Relaxed surfaces of InCu2S3 (Cc)

Miller indices refer to the conventional cell with roughly a = 6.6 Å, b = 11.5 Å, c = 6.6 Å, beta = 109.5°. A slab's termination, or an adsorbate's site, needn't be the most stable one. Unless it was free, the lattice is the bulk crystal's, which may come from another functional.

A (010) slab (8 Cu, 4 In and 12 S atoms), relaxed in r2SCAN with the first 8 atoms held:
24
Lattice="6.5975 0 0 2.1988 6.2709 0 0 0 24.2004" pbc="T T F"
Cu 2.207 6.208 11.149
S 4.396 5.634 11.18
S 6.685 2.257 11.286
In 4.364 3.169 11.276
S 7.621 5.418 12.915
Cu 3.326 0.02 13.043
Cu 1.127 3.156 13.142
S 3.222 2.283 13.27
S 6.508 2.269 7.104
S 4.221 5.349 7.471
Cu 0.231 0.207 7.795
Cu 4.678 3.279 7.775
In 7.622 3.139 9.102
S 3.351 2.191 9.186
Cu 5.397 6.111 9.174
S 7.647 5.621 9.286
In 6.558 0.036 14.917
S 4.445 5.347 14.876
S 6.493 2.493 14.955
Cu 4.279 3.014 15.188
Cu 1.241 3.443 16.397
In 3.482 0.386 16.529
S 3.157 2.646 17.144
S 7.766 5.553 17.1

A (010) slab (8 Cu, 4 In and 12 S atoms), relaxed in r2SCAN:
24
Lattice="6.5975 0 0 2.1988 6.2709 0 0 0 23.9714" pbc="T T F"
S 4.363 5.604 7.025
S 6.731 2.245 7.119
Cu 0.228 0.123 7.713
In 4.674 3.331 7.719
Cu 5.42 6.248 8.927
Cu 7.639 3.063 9.032
S 7.546 5.374 8.979
S 3.164 2.236 9.303
S 4.424 5.379 10.892
In 6.496 0.007 10.969
S 6.555 2.488 11.002
Cu 4.347 3.036 11.073
Cu 7.646 3.036 12.899
In 3.197 0.007 13.002
S 3.256 2.488 12.969
S 7.723 5.379 13.08
S 6.463 2.236 14.668
Cu 4.34 3.063 14.939
S 4.247 5.374 14.993
Cu 8.719 6.248 15.044
Cu 3.527 0.123 16.258
In 1.375 3.331 16.252
S 3.432 2.245 16.852
S 7.662 5.604 16.947

A (110) slab (8 Cu, 4 In and 12 S atoms), relaxed in r2SCAN with the first 9 atoms held:
24
Lattice="6.5975 0 0 1.0994 6.5448 0 0 0 24.8601" pbc="T T F"
In 3.265 0.943 10.3
S 5.586 0.514 11.105
Cu 6.625 2.575 11.206
S 2.123 2.269 12.033
Cu 3.307 4.197 12.186
S 5.496 3.895 12.674
Cu 6.606 5.828 13.076
S 2.197 5.581 13.595
Cu 2.227 0.985 13.91
S 6.317 0.445 7.098
Cu 1.009 1.931 7.93
S 3.207 2.043 8.077
Cu 4.382 3.662 8.92
S 6.575 3.499 9.129
In 1.042 5.749 9.135
S 3.332 5.219 10.086
S 4.318 0.493 14.596
In 5.419 2.712 14.838
S 1.213 2.317 15.501
In 2.255 4.618 15.93
Cu 5.947 5.865 16.404
S 4.538 4.085 16.68
Cu 0.517 0.849 16.875
S 1.027 5.612 17.831

A (101) slab (24 Cu, 12 In and 36 S atoms), relaxed in r2SCAN with the first 24 atoms held:
72
Lattice="10.8027 0 0 0 11.4896 0 0 0 24.1637" pbc="T T F"
S 1.42 6.705 11
S 6.821 10.529 11
In 2.678 1.056 11.074
S 6.635 2.695 11.133
S 1.234 3.05 11.133
In 8.08 4.688 11.074
Cu 2.72 8.567 11.12
Cu 8.121 8.667 11.12
Cu 8.058 0.929 11.177
Cu 2.656 4.816 11.177
S 6.753 6.81 11.249
S 1.352 10.424 11.249
S 9.507 0.96 12.915
S 4.106 4.784 12.915
Cu 0.005 2.822 13.035
Cu 5.406 2.922 13.035
In 10.766 6.801 12.989
S 3.92 8.44 13.048
S 9.321 8.795 13.048
In 5.364 10.433 12.989
Cu 5.342 6.674 13.091
Cu 10.744 10.56 13.091
S 4.038 1.066 13.164
S 9.439 4.679 13.164
S 1.233 2.707 7.13
S 6.634 3.038 7.13
S 6.883 6.621 7.127
S 1.482 10.613 7.127
S 1.307 6.897 7.194
S 6.709 10.338 7.194
In 7.667 0.97 7.735
In 2.266 4.775 7.735
Cu 2.458 1.002 7.793
Cu 7.859 4.742 7.793
Cu 7.775 8.513 7.766
Cu 2.373 8.722 7.766
S 4.2 0.926 9.118
Cu 5.518 2.808 9.106
Cu 0.116 2.937 9.106
S 9.601 4.818 9.118
Cu 0.078 6.711 9.125
In 5.442 6.776 9.093
In 0.04 10.458 9.093
Cu 5.479 10.523 9.125
S 9.401 8.457 9.26
S 4 8.777 9.26
S 9.511 1.093 9.352
S 4.11 4.652 9.352
S 6.898 6.703 14.787
S 1.497 10.532 14.787
In 8.047 1.073 14.935
S 1.241 2.644 14.926
S 6.643 3.1 14.926
In 2.646 4.672 14.935
Cu 2.774 0.926 15.119
Cu 8.175 4.818 15.119
S 1.337 6.831 15.083
Cu 2.808 8.644 15.053
Cu 8.209 8.59 15.053
S 6.738 10.403 15.083
Cu 10.421 2.771 16.407
Cu 5.019 2.974 16.407
Cu 10.349 6.662 16.414
In 5.089 6.853 16.362
In 10.49 10.382 16.362
Cu 4.947 10.572 16.414
S 4.197 1.041 16.796
S 9.598 4.704 16.796
S 9.362 0.945 17.068
S 3.961 4.8 17.068
S 9.288 8.457 17.072
S 3.886 8.778 17.072
